Relaxed structures from a DFT study of SiF adsorbed on Ni/Si-terminated NiSi(111)

They can include metastable forms and reference structures, such as a clean host or a free molecule. Learned potentials proposed many of the starting structures, and made any amorphous part.

A slab (FNi42Si49), relaxed in rev-vdW-DF2 with the first 51 atoms held:
92
Lattice="12.2077 0 0 -3.6401 9.4845 0 0 0 25" pbc="T T F"
Si 10.925 0.632 6
Si 5.643 3.794 6
Si 0.36 6.955 6
Ni 10.224 2.833 6.214
Ni 4.942 5.995 6.214
Ni -0.341 9.156 6.214
Si 5.426 0.475 6.349
Si 0.144 3.637 6.349
Si 7.069 6.798 6.349
Si 1.746 1.488 6.425
Si 8.671 4.65 6.425
Si 3.389 7.811 6.425
Ni 3.874 2.291 6.56
Ni -1.409 5.453 6.56
Ni 5.516 8.614 6.56
Si 8.455 1.331 6.774
Si 3.172 4.492 6.774
Si -2.11 7.654 6.774
Ni 6.365 2.25 7.511
Ni 1.083 5.412 7.511
Ni 8.008 8.573 7.511
Ni -0.119 1.743 7.78
Ni 6.806 4.905 7.78
Ni 1.523 8.066 7.78
Si 9.998 2.662 8.517
Si 4.716 5.824 8.517
Si -0.567 8.985 8.517
Ni 2.372 1.702 8.731
Ni 9.297 4.863 8.731
Ni 4.015 8.025 8.731
Si 6.102 0.357 8.942
Si 4.499 2.505 8.866
Si 0.82 3.518 8.942
Si -0.783 5.667 8.866
Si 7.745 6.68 8.942
Si 6.142 8.828 8.866
Ni 8.229 1.16 9.077
Ni 2.947 4.321 9.077
Ni -2.336 7.483 9.077
Si 0.603 0.2 9.291
Si 7.528 3.361 9.291
Si 2.246 6.522 9.291
Ni 10.721 1.119 10.028
Ni 5.438 4.28 10.028
Ni 0.156 7.441 10.028
Ni 4.236 0.612 10.296
Ni -1.046 3.773 10.296
Ni 5.879 6.934 10.296
Si 2.147 1.531 11.033
Si 9.072 4.692 11.033
Si 3.789 7.854 11.033
Ni 6.739 0.554 11.196
Ni 1.441 3.726 11.23
Ni 8.363 6.886 11.25
Si 8.864 1.349 11.423
Si 3.567 4.494 11.405
Si -1.708 7.667 11.417
Si 5.171 2.37 11.472
Si -0.102 5.532 11.479
Si 6.795 8.688 11.498
Ni 0.369 0.006 11.579
Ni 7.302 3.168 11.572
Ni 2.035 6.355 11.621
Si -0.314 2.225 11.785
Si 6.627 5.386 11.783
Si 1.321 8.558 11.798
Ni 9.779 3.145 12.528
Ni 4.516 6.266 12.484
Ni -0.794 9.457 12.527
Ni 3.296 2.593 12.842
Ni -1.975 5.771 12.859
Ni 4.92 8.937 12.905
Si 6.503 0.415 13.502
Si 1.275 3.405 13.623
Ni 5.709 2.536 13.729
Ni 0.431 5.655 13.725
Si 8.195 6.577 13.653
Ni 7.367 8.8 13.712
Si 7.871 3.176 13.939
Si -2.693 9.473 13.93
Si 9.552 1.272 14.039
Ni -0.46 1.832 13.976
Si 4.243 4.376 14.013
Ni 6.436 5.012 13.968
Si 2.578 6.128 14.046
Si -1.025 7.559 14.039
Ni 1.199 8.157 13.995
Si -1.085 4.034 14.229
Si 4.151 0.893 14.269
Si 5.799 7.198 14.313
Si 3.644 8.065 14.895
F 3.568 8.72 16.38

A slab (FNi42Si49), relaxed in rev-vdW-DF2 with the first 51 atoms held:
92
Lattice="12.2077 0 0 -3.6401 9.4845 0 0 0 25" pbc="T T F"
Si 10.925 0.632 6
Si 5.643 3.794 6
Si 0.36 6.955 6
Ni 10.224 2.833 6.214
Ni 4.942 5.995 6.214
Ni -0.341 9.156 6.214
Si 5.426 0.475 6.349
Si 0.144 3.637 6.349
Si 7.069 6.798 6.349
Si 1.746 1.488 6.425
Si 8.671 4.65 6.425
Si 3.389 7.811 6.425
Ni 3.874 2.291 6.56
Ni -1.409 5.453 6.56
Ni 5.516 8.614 6.56
Si 8.455 1.331 6.774
Si 3.172 4.492 6.774
Si -2.11 7.654 6.774
Ni 6.365 2.25 7.511
Ni 1.083 5.412 7.511
Ni 8.008 8.573 7.511
Ni -0.119 1.743 7.78
Ni 6.806 4.905 7.78
Ni 1.523 8.066 7.78
Si 9.998 2.662 8.517
Si 4.716 5.824 8.517
Si -0.567 8.985 8.517
Ni 2.372 1.702 8.731
Ni 9.297 4.863 8.731
Ni 4.015 8.025 8.731
Si 6.102 0.357 8.942
Si 4.499 2.505 8.866
Si 0.82 3.518 8.942
Si -0.783 5.667 8.866
Si 7.745 6.68 8.942
Si 6.142 8.828 8.866
Ni 8.229 1.16 9.077
Ni 2.947 4.321 9.077
Ni -2.336 7.483 9.077
Si 0.603 0.2 9.291
Si 7.528 3.361 9.291
Si 2.246 6.522 9.291
Ni 10.721 1.119 10.028
Ni 5.438 4.28 10.028
Ni 0.156 7.441 10.028
Ni 4.236 0.612 10.296
Ni -1.046 3.773 10.296
Ni 5.879 6.934 10.296
Si 2.147 1.531 11.033
Si 9.072 4.692 11.033
Si 3.789 7.854 11.033
Ni 6.719 0.539 11.234
Ni 8.378 6.887 11.205
Ni 1.432 3.727 11.309
Si 8.86 1.327 11.414
Si 5.204 2.372 11.434
Si 3.578 4.508 11.436
Si -1.696 7.659 11.42
Si -0.098 5.532 11.494
Si 6.809 8.681 11.5
Ni 0.378 0.001 11.577
Ni 7.326 3.164 11.575
Ni 2.036 6.336 11.586
Si -0.343 2.206 11.78
Si 6.643 5.396 11.783
Si 1.29 8.545 11.798
Ni 9.774 3.133 12.523
Ni 4.519 6.298 12.547
Ni -0.831 9.461 12.559
Ni 3.329 2.567 12.768
Ni -1.963 5.763 12.874
Ni 4.915 8.926 12.867
Si 6.536 0.299 13.628
Si 8.216 6.639 13.608
Ni 5.761 2.521 13.672
Si 1.259 3.232 13.672
Ni 0.56 5.673 13.75
Ni 7.324 8.841 13.74
Si 2.7 6.897 13.821
Si 7.898 3.196 13.948
Si 0.886 0.025 13.958
Si 9.467 1.24 14.039
Ni -0.543 1.84 13.985
Si 4.37 4.34 14.002
Ni 6.509 5.027 13.98
Si -1.109 7.556 14.039
Ni 1.022 8.314 14.007
Si 4.17 1.005 14.245
Si -1.094 4.064 14.211
Si 5.835 7.2 14.305
Si 2.329 4.856 15.071
F 2.181 4.797 16.675

A slab (FNi42Si49), relaxed in rev-vdW-DF2 with the first 51 atoms held:
92
Lattice="12.2077 0 0 -3.6401 9.4845 0 0 0 25" pbc="T T F"
Si 10.925 0.632 6
Si 5.643 3.794 6
Si 0.36 6.955 6
Ni 10.224 2.833 6.214
Ni 4.942 5.995 6.214
Ni -0.341 9.156 6.214
Si 5.426 0.475 6.349
Si 0.144 3.637 6.349
Si 7.069 6.798 6.349
Si 1.746 1.488 6.425
Si 8.671 4.65 6.425
Si 3.389 7.811 6.425
Ni 3.874 2.291 6.56
Ni -1.409 5.453 6.56
Ni 5.516 8.614 6.56
Si 8.455 1.331 6.774
Si 3.172 4.492 6.774
Si -2.11 7.654 6.774
Ni 6.365 2.25 7.511
Ni 1.083 5.412 7.511
Ni 8.008 8.573 7.511
Ni -0.119 1.743 7.78
Ni 6.806 4.905 7.78
Ni 1.523 8.066 7.78
Si 9.998 2.662 8.517
Si 4.716 5.824 8.517
Si -0.567 8.985 8.517
Ni 2.372 1.702 8.731
Ni 9.297 4.863 8.731
Ni 4.015 8.025 8.731
Si 6.102 0.357 8.942
Si 4.499 2.505 8.866
Si 0.82 3.518 8.942
Si -0.783 5.667 8.866
Si 7.745 6.68 8.942
Si 6.142 8.828 8.866
Ni 8.229 1.16 9.077
Ni 2.947 4.321 9.077
Ni -2.336 7.483 9.077
Si 0.603 0.2 9.291
Si 7.528 3.361 9.291
Si 2.246 6.522 9.291
Ni 10.721 1.119 10.028
Ni 5.438 4.28 10.028
Ni 0.156 7.441 10.028
Ni 4.236 0.612 10.296
Ni -1.046 3.773 10.296
Ni 5.879 6.934 10.296
Si 2.147 1.531 11.033
Si 9.072 4.692 11.033
Si 3.789 7.854 11.033
Ni 1.436 3.723 11.228
Ni 6.724 0.56 11.252
Ni 8.362 6.889 11.252
Si 8.872 1.352 11.416
Si 5.172 2.367 11.434
Si 3.556 4.494 11.394
Si -1.701 7.664 11.417
Si -0.102 5.529 11.499
Si 6.822 8.705 11.466
Ni 0.382 0.006 11.591
Ni 7.326 3.158 11.557
Ni 2.033 6.336 11.587
Si -0.305 2.231 11.796
Si 6.632 5.383 11.787
Si 1.304 8.549 11.789
Ni 9.793 3.151 12.54
Ni 4.486 6.255 12.505
Ni -0.81 9.459 12.556
Ni 4.938 8.94 12.822
Ni 3.297 2.579 12.855
Ni -1.975 5.773 12.871
Si 6.557 0.198 13.64
Ni 5.804 2.445 13.622
Si 1.312 3.467 13.643
Ni 0.518 5.701 13.729
Si 8.207 6.63 13.662
Ni 7.353 8.84 13.726
Si 7.906 3.178 13.933
Si 4.334 4.247 13.92
Si 0.922 0.041 13.957
Si 9.523 1.241 14.014
Ni -0.481 1.87 13.985
Ni 6.476 5.001 13.989
Si 2.634 6.604 13.996
Si -1.088 7.555 14.046
Ni 1.077 8.227 13.985
Si 4.211 0.932 14.239
Si -1.033 4.083 14.226
Si 5.794 7.266 14.207
Si 4.37 5.956 15.541
F 4.3 5.757 17.142
